Relaxed structures: I4/mmm Hf3Te2(001) on P-3m1 PtSe2(0001)

11 cells of Hf3Te2(001) on 12 of PtSe2(0001), with [3-10] along [11-20]; the film is strained by +1.4% and −4.2% in the plane and +1.3% along its normal. The learned potential PET-MAD placed the film on the substrate, for up to three pairs of terminations. DFT then relaxed up to 6 Å on each side of the interface, with the rest of the substrate held and the rest of the film rigid, and the same atoms of each slab alone.

The interface (66 Hf, 36 Pt, 72 Se and 44 Te atoms), relaxed in r2SCAN+rVV10:
218
Lattice="-11.1908 0 0 3.7303 -12.9221 0 0 0 44.8" pbc="T T F"
Se -5.59 -11.846 6.506
Se -1.86 -11.846 6.506
Se 1.87 -11.846 6.506
Se -7.455 -8.616 6.506
Se -3.725 -8.616 6.506
Se 0.005 -8.616 6.506
Se -9.32 -5.385 6.506
Se -5.59 -5.385 6.506
Se -1.86 -5.385 6.506
Se -7.455 -2.155 6.506
Se -3.725 -2.155 6.506
Se 0.005 -2.155 6.506
Pt -5.59 -9.693 7.811
Pt -1.86 -9.693 7.811
Pt 1.87 -9.693 7.811
Pt -7.455 -6.462 7.811
Pt -3.725 -6.462 7.811
Pt 0.005 -6.462 7.811
Pt -9.32 -3.232 7.811
Pt -5.59 -3.232 7.811
Pt -1.86 -3.232 7.811
Pt -11.186 -0.001 7.811
Pt -7.455 -0.001 7.811
Pt -3.725 -0.001 7.811
Se -7.458 -10.769 9.098
Se -3.728 -10.769 9.098
Se 0.003 -10.769 9.098
Se -5.593 -7.539 9.098
Se -1.863 -7.539 9.098
Se 1.868 -7.539 9.098
Se -7.458 -4.309 9.098
Se -3.728 -4.309 9.098
Se 0.003 -4.309 9.098
Se -9.323 -1.078 9.098
Se -5.593 -1.078 9.098
Se -1.863 -1.078 9.098
Se -5.595 -11.845 11.798
Se -1.865 -11.845 11.798
Se 1.865 -11.845 11.798
Se -7.461 -8.615 11.798
Se -3.73 -8.615 11.798
Se 0 -8.615 11.798
Se -9.326 -5.384 11.798
Se -5.595 -5.384 11.798
Se -1.865 -5.384 11.798
Se -7.461 -2.154 11.798
Se -3.73 -2.154 11.798
Se 0 -2.154 11.798
Pt -5.595 -9.692 13.1
Pt -1.865 -9.692 13.1
Pt 1.865 -9.692 13.1
Pt -7.461 -6.461 13.1
Pt -3.73 -6.461 13.1
Pt 0 -6.461 13.1
Pt -9.326 -3.231 13.1
Pt -5.595 -3.231 13.1
Pt -1.865 -3.231 13.1
Pt -7.461 0 13.1
Pt -3.73 0 13.1
Pt 0 0 13.1
Se -7.461 -10.768 14.403
Se -3.73 -10.768 14.403
Se 0 -10.768 14.403
Se -5.595 -7.538 14.403
Se -1.865 -7.538 14.403
Se 1.865 -7.538 14.403
Se -7.461 -4.307 14.403
Se -3.73 -4.307 14.403
Se 0 -4.307 14.403
Se -9.326 -1.077 14.403
Se -5.595 -1.077 14.403
Se -1.865 -1.077 14.403
Se -7.458 -2.156 17.043
Se -0.015 -2.15 17.041
Se -5.598 -11.833 17.076
Se -1.85 -11.835 17.074
Se 1.875 -11.826 17.088
Se -7.453 -8.617 17.112
Se -3.731 -8.629 17.096
Se 0.014 -8.628 17.098
Se -9.326 -5.41 17.067
Se -5.608 -5.395 17.078
Se -1.88 -5.406 17.06
Se -3.74 -2.144 17.055
Pt -9.333 -3.236 18.318
Pt -5.601 -3.229 18.346
Pt -1.878 -3.236 18.329
Pt -7.454 -0.002 18.338
Pt 0.009 -12.918 18.361
Pt -5.591 -9.698 18.397
Pt -1.857 -9.697 18.383
Pt 1.876 -9.691 18.403
Pt -7.465 -6.462 18.387
Pt -3.741 -6.469 18.368
Pt -0.006 -6.469 18.363
Pt 0.001 -0.003 18.358
Se -0.015 -4.3 19.629
Se -9.316 -1.097 19.626
Se -5.589 -1.073 19.648
Se -7.449 -10.791 19.71
Se -3.716 -10.792 19.68
Se 0.014 -10.774 19.698
Se -5.599 -7.538 19.71
Se -1.877 -7.534 19.682
Se 1.855 -7.523 19.707
Se -7.477 -4.285 19.657
Se -3.739 -4.31 19.659
Se -1.861 -1.101 19.659
Te 1.965 -12.508 23.013
Te -1.436 -11.345 23.013
Te -4.819 -10.166 23.029
Te -8.206 -8.989 23.017
Te -0.401 -7.815 23.015
Te -3.788 -6.639 23.008
Te -7.186 -5.472 23.031
Te 0.62 -4.287 23.047
Te -2.772 -3.11 23.011
Te -6.179 -1.951 23.031
Te -9.567 -0.765 23.055
Hf -3.629 -12.517 24.384
Hf -7.024 -11.336 24.378
Hf 0.778 -10.163 24.362
Hf -2.608 -8.991 24.368
Hf -5.998 -7.817 24.369
Hf 1.8 -6.642 24.378
Hf -1.592 -5.465 24.372
Hf -4.979 -4.294 24.367
Hf -8.374 -3.119 24.394
Hf -0.581 -1.938 24.383
Hf -3.968 -0.766 24.363
Hf 1.959 -12.508 26.092
Hf -1.42 -11.34 26.091
Hf -4.816 -10.162 26.096
Hf -8.208 -8.99 26.093
Hf -0.405 -7.819 26.091
Hf -3.796 -6.641 26.09
Hf -7.181 -5.473 26.097
Hf 0.609 -4.293 26.102
Hf -2.784 -3.114 26.092
Hf -6.162 -1.946 26.098
Hf -9.567 -0.763 26.105
Hf -3.628 -12.514 27.825
Hf -7.019 -11.34 27.825
Hf 0.781 -10.165 27.825
Hf -2.61 -8.99 27.825
Hf -6.002 -7.815 27.825
Hf 1.798 -6.641 27.825
Hf -1.593 -5.466 27.825
Hf -4.984 -4.291 27.825
Hf -8.375 -3.117 27.825
Hf -0.576 -1.942 27.825
Hf -3.967 -0.767 27.825
Te 1.968 -12.516 29.167
Te -1.423 -11.341 29.167
Te -4.814 -10.166 29.167
Te -8.205 -8.992 29.167
Te -0.406 -7.817 29.167
Te -3.797 -6.642 29.167
Te -7.188 -5.467 29.167
Te 0.612 -4.293 29.167
Te -2.779 -3.118 29.167
Te -6.17 -1.943 29.167
Te -9.562 -0.768 29.167
Te -3.627 -12.514 32.284
Te -7.018 -11.34 32.284
Te 0.782 -10.165 32.284
Te -2.609 -8.99 32.284
Te -6 -7.816 32.284
Te 1.799 -6.641 32.284
Te -1.592 -5.466 32.284
Te -4.983 -4.291 32.284
Te -8.374 -3.117 32.284
Te -0.575 -1.942 32.284
Te -3.966 -0.767 32.284
Hf 1.969 -12.513 33.626
Hf -1.422 -11.338 33.626
Hf -4.814 -10.163 33.626
Hf -8.205 -8.989 33.626
Hf -0.405 -7.814 33.626
Hf -3.796 -6.639 33.626
Hf -7.187 -5.465 33.626
Hf 0.612 -4.29 33.626
Hf -2.779 -3.115 33.626
Hf -6.17 -1.94 33.626
Hf -9.561 -0.766 33.626
Hf -3.626 -12.515 35.341
Hf -7.017 -11.34 35.341
Hf 0.782 -10.166 35.341
Hf -2.609 -8.991 35.341
Hf -6 -7.816 35.341
Hf 1.8 -6.641 35.341
Hf -1.592 -5.467 35.341
Hf -4.983 -4.292 35.341
Hf -8.374 -3.117 35.341
Hf -0.574 -1.942 35.341
Hf -3.965 -0.768 35.341
Hf 1.969 -12.517 37.038
Hf -1.422 -11.342 37.038
Hf -4.813 -10.167 37.038
Hf -8.204 -8.993 37.038
Hf -0.405 -7.818 37.038
Hf -3.796 -6.643 37.038
Hf -7.187 -5.468 37.038
Hf 0.613 -4.294 37.038
Hf -2.778 -3.119 37.038
Hf -6.17 -1.944 37.038
Hf -9.561 -0.769 37.038
Te -3.624 -12.518 38.385
Te -7.015 -11.344 38.385
Te 0.785 -10.169 38.385
Te -2.606 -8.994 38.385
Te -5.998 -7.819 38.385
Te 1.802 -6.645 38.385
Te -1.589 -5.47 38.385
Te -4.98 -4.295 38.385
Te -8.371 -3.12 38.385
Te -0.572 -1.946 38.385
Te -3.963 -0.771 38.385

The strained slab of I4/mmm Hf3Te2(001) alone (66 Hf and 44 Te atoms), relaxed in r2SCAN+rVV10:
110
Lattice="-11.1908 0 0 3.7303 -12.9221 0 0 0 28.8" pbc="T T F"
Te 1.967 -12.512 6.702
Te -1.424 -11.338 6.702
Te -4.815 -10.163 6.702
Te -8.206 -8.988 6.702
Te -0.407 -7.813 6.702
Te -3.798 -6.638 6.702
Te -7.189 -5.464 6.702
Te 0.611 -4.289 6.702
Te -2.781 -3.114 6.702
Te -6.172 -1.94 6.702
Te -9.563 -0.765 6.702
Hf -3.628 -12.512 8.051
Hf -7.019 -11.338 8.052
Hf 0.78 -10.162 8.052
Hf -2.611 -8.988 8.052
Hf -6.002 -7.813 8.052
Hf 1.798 -6.638 8.052
Hf -1.594 -5.464 8.052
Hf -4.985 -4.289 8.052
Hf -8.375 -3.115 8.052
Hf -0.576 -1.939 8.052
Hf -3.967 -0.765 8.052
Hf 1.967 -12.51 9.77
Hf -1.424 -11.337 9.77
Hf -4.815 -10.162 9.77
Hf -8.206 -8.988 9.77
Hf -0.407 -7.812 9.77
Hf -3.798 -6.637 9.77
Hf -7.188 -5.465 9.77
Hf 0.61 -4.288 9.77
Hf -2.78 -3.114 9.77
Hf -6.173 -1.938 9.77
Hf -9.562 -0.766 9.77
Hf -3.629 -12.511 11.501
Hf -7.02 -11.337 11.501
Hf 0.78 -10.162 11.501
Hf -2.611 -8.987 11.501
Hf -6.002 -7.812 11.501
Hf 1.797 -6.638 11.501
Hf -1.594 -5.463 11.501
Hf -4.985 -4.288 11.501
Hf -8.376 -3.114 11.501
Hf -0.577 -1.939 11.501
Hf -3.968 -0.764 11.501
Te 1.967 -12.513 12.842
Te -1.424 -11.338 12.842
Te -4.815 -10.163 12.842
Te -8.206 -8.989 12.842
Te -0.406 -7.814 12.842
Te -3.798 -6.639 12.842
Te -7.189 -5.464 12.842
Te 0.611 -4.29 12.842
Te -2.78 -3.115 12.842
Te -6.171 -1.94 12.842
Te -9.563 -0.765 12.842
Te -3.628 -12.511 15.959
Te -7.019 -11.337 15.959
Te 0.781 -10.162 15.959
Te -2.61 -8.987 15.959
Te -6.001 -7.812 15.959
Te 1.798 -6.638 15.959
Te -1.593 -5.463 15.959
Te -4.984 -4.288 15.959
Te -8.375 -3.114 15.959
Te -0.576 -1.939 15.959
Te -3.967 -0.764 15.959
Hf 1.968 -12.51 17.302
Hf -1.423 -11.335 17.302
Hf -4.814 -10.16 17.302
Hf -8.206 -8.986 17.302
Hf -0.406 -7.811 17.302
Hf -3.797 -6.636 17.302
Hf -7.188 -5.462 17.302
Hf 0.611 -4.287 17.302
Hf -2.78 -3.112 17.302
Hf -6.171 -1.937 17.302
Hf -9.562 -0.763 17.302
Hf -3.627 -12.512 19.017
Hf -7.018 -11.337 19.017
Hf 0.781 -10.162 19.017
Hf -2.61 -8.988 19.017
Hf -6.001 -7.813 19.017
Hf 1.799 -6.638 19.017
Hf -1.593 -5.463 19.017
Hf -4.984 -4.289 19.017
Hf -8.375 -3.114 19.017
Hf -0.575 -1.939 19.017
Hf -3.966 -0.765 19.017
Hf 1.968 -12.514 20.713
Hf -1.423 -11.339 20.713
Hf -4.814 -10.164 20.713
Hf -8.205 -8.989 20.713
Hf -0.405 -7.815 20.713
Hf -3.797 -6.64 20.713
Hf -7.188 -5.465 20.713
Hf 0.612 -4.291 20.713
Hf -2.779 -3.116 20.713
Hf -6.17 -1.941 20.713
Hf -9.562 -0.766 20.713
Te -3.624 -12.515 22.06
Te -7.016 -11.341 22.06
Te 0.784 -10.166 22.06
Te -2.607 -8.991 22.06
Te -5.998 -7.816 22.06
Te 1.801 -6.641 22.06
Te -1.59 -5.467 22.06
Te -4.981 -4.292 22.06
Te -8.372 -3.117 22.06
Te -0.573 -1.943 22.06
Te -3.964 -0.768 22.06
